Relaxed crystal structures

BaGe7N10 (Pc), relaxed in HSE06:
{"group": "Pc", "cell": {"a": 7.241, "b": 7.08, "c": 10.17, "beta": 105.96}, "sites": [["Ba", "2a", 0.0053, 0.0643, 0.0029], ["Ge", "2a", 0.1085, 0.3756, 0.3584], ["Ge", "2a", 0.2917, 0.3627, 0.6746], ["Ge", "2a", 0.4151, 0.0302, 0.341], ["Ge", "2a", 0.4742, 0.3701, 0.9805], ["Ge", "2a", 0.6079, 0.0288, 0.6517], ["Ge", "2a", 0.6625, 0.3806, 0.2845], ["Ge", "2a", 0.8488, 0.3927, 0.595], ["N", "2a", 0.0707, 0.3843, 0.5351], ["N", "2a", 0.1947, 0.1457, 0.333], ["N", "2a", 0.2522, 0.4119, 0.8439], ["N", "2a", 0.3876, 0.1257, 0.689], ["N", "2a", 0.4608, 0.4627, 0.1448], ["N", "2a", 0.5151, 0.1159, 0.9952], ["N", "2a", 0.6411, 0.1271, 0.3062], ["N", "2a", 0.6751, 0.4988, 0.9447], ["N", "2a", 0.8179, 0.1578, 0.6514], ["N", "2a", 0.8791, 0.4181, 0.2271]]}

Rb2ZnF4 (I4/mmm), relaxed in HSE06:
{"group": "I4/mmm", "cell": {"a": 4.172, "c": 13.784}, "sites": [["Rb", "4e", 0, 0, 0.3542], ["Zn", "2a", 0, 0, 0], ["F", "4c", 0, 0.5, 0], ["F", "4e", 0, 0, 0.1462]]}

NdSiS3 (P21/c), relaxed in HSE06:
{"group": "P2_1/c", "cell": {"a": 6.626, "b": 7.46, "c": 11.022, "beta": 124.2}, "sites": [["Nd", "4e", 0.2123, 0.1266, 0.252], ["Si", "4e", 0.147, 0.6027, 0.0684], ["S", "4e", 0.0644, 0.1833, 0.9294], ["S", "4e", 0.2858, 0.6846, 0.9449], ["S", "4e", 0.4103, 0.0154, 0.7708]]}

Mg2CdS3 (Cmc21), relaxed in HSE06:
{"group": "Cmc2_1", "cell": {"a": 12.206, "b": 7.047, "c": 6.571}, "sites": [["Mg", "8b", 0.168, 0.3341, 0], ["Cd", "4a", 0, 0.1705, 0.4996], ["S", "8b", 0.1718, 0.3389, 0.3737], ["S", "4a", 0, 0.1758, 0.8883]]}

Cs2Sn3I8 (C2/m), relaxed in HSE06:
{"group": "C2/m", "cell": {"a": 18.614, "b": 9.378, "c": 8.225, "beta": 107.33}, "sites": [["Cs", "4i", 0.2606, 0, 0.8261], ["Sn", "2a", 0, 0, 0], ["Sn", "4h", 0, 0.2567, 0.5], ["I", "4i", 0.1024, 0, 0.3917], ["I", "4i", 0.3946, 0, 0.5475], ["I", "8j", 0.0995, 0.2364, 0.8895]]}

Cs2Sn3I8 (C2/m), relaxed in HSE06:
{"group": "C2/m", "cell": {"a": 19.542, "b": 4.708, "c": 14.325, "beta": 89.59}, "sites": [["Cs", "4i", 0.6203, 0, 0.4158], ["Sn", "2a", 0, 0, 0], ["Sn", "4i", 0.3948, 0, 0.239], ["I", "4i", 0.5514, 0, 0.1347], ["I", "4i", 0.8518, 0, 0.1004], ["I", "4i", 0.9562, 0, 0.3719], ["I", "4i", 0.2661, 0, 0.3531]]}

SiPN3 (P21), relaxed in HSE06:
{"group": "P2_1", "cell": {"a": 5.258, "b": 4.669, "c": 5.253, "beta": 119.69}, "sites": [["Si", "2a", 0.1753, 0, 0.1752], ["P", "2a", 0.4909, 0.4925, 0.1633], ["N", "2a", 0.1663, 0.3535, 0.0678], ["N", "2a", 0.2767, 0.9334, 0.518], ["N", "2a", 0.4131, 0.8378, 0.0663]]}

SiPN3 (Cc), relaxed in HSE06:
{"group": "Cc", "cell": {"a": 9.119, "b": 5.266, "c": 4.672, "beta": 89.42}, "sites": [["Si", "4a", 0.172, 0.1612, 0.28], ["P", "4a", 0.8404, 0.1594, 0.2685], ["N", "4a", 0.2235, 0.133, 0.6353], ["N", "4a", 0.7893, 0.1151, 0.6111], ["N", "4a", 1.0008, 0.2294, 0.2115]]}

CsSnI3 (Pnma), relaxed in HSE06:
{"group": "Pnma", "cell": {"a": 10.791, "b": 4.788, "c": 17.941}, "sites": [["Cs", "4c", 0.4219, 0.25, 0.6705], ["Sn", "4c", 0.1596, 0.25, 0.4391], ["I", "4c", 0.1676, 0.25, -0.0005], ["I", "4c", 0.29, 0.25, 0.2915], ["I", "4c", 0.0224, 0.25, 0.6127]]}
